Relaxed crystal structures

Rb2PdF6 (Fm-3m), relaxed in HSE06:
{"group": "Fm-3m", "cell": {"a": 8.728}, "sites": [["Rb", "8c", 0.25, 0.25, 0.25], ["Pd", "4a", 0, 0, 0], ["F", "24e", 0.218, 0, 0]]}

K2SiF6 (Fm-3m), relaxed in HSE06:
{"group": "Fm-3m", "cell": {"a": 8.195}, "sites": [["K", "8c", 0.25, 0.25, 0.25], ["Si", "4a", 0, 0, 0], ["F", "24e", 0.2066, 0, 0]]}

K2TiF6 (Fm-3m), relaxed in HSE06:
{"group": "Fm-3m", "cell": {"a": 8.438}, "sites": [["K", "8c", 0.25, 0.25, 0.25], ["Ti", "4a", 0, 0, 0], ["F", "24e", 0.2206, 0, 0]]}

Ba2MgF6 (Fm-3m), relaxed in HSE06:
{"group": "Fm-3m", "cell": {"a": 8.15}, "sites": [["Ba", "8c", 0.25, 0.25, 0.25], ["Mg", "4a", 0, 0, 0], ["F", "24e", 0.2375, 0, 0]]}

K2GeF6 (Fm-3m), relaxed in HSE06:
{"group": "Fm-3m", "cell": {"a": 8.336}, "sites": [["K", "8c", 0.25, 0.25, 0.25], ["Ge", "4a", 0, 0, 0], ["F", "24e", 0.2159, 0, 0]]}

Na2ZrF6 (Fm-3m), relaxed in HSE06:
{"group": "Fm-3m", "cell": {"a": 8.289}, "sites": [["Na", "8c", 0.25, 0.25, 0.25], ["Zr", "4a", 0, 0, 0], ["F", "24e", 0.2402, 0, 0]]}

K2ZrF6 (Fm-3m), relaxed in HSE06:
{"group": "Fm-3m", "cell": {"a": 8.737}, "sites": [["K", "8c", 0.25, 0.25, 0.25], ["Zr", "4a", 0, 0, 0], ["F", "24e", 0.2288, 0, 0]]}

Ba2CaF6 (Fm-3m), relaxed in HSE06:
{"group": "Fm-3m", "cell": {"a": 8.445}, "sites": [["Ba", "8c", 0.25, 0.25, 0.25], ["Ca", "4a", 0, 0, 0], ["F", "24e", 0.2531, 0, 0]]}
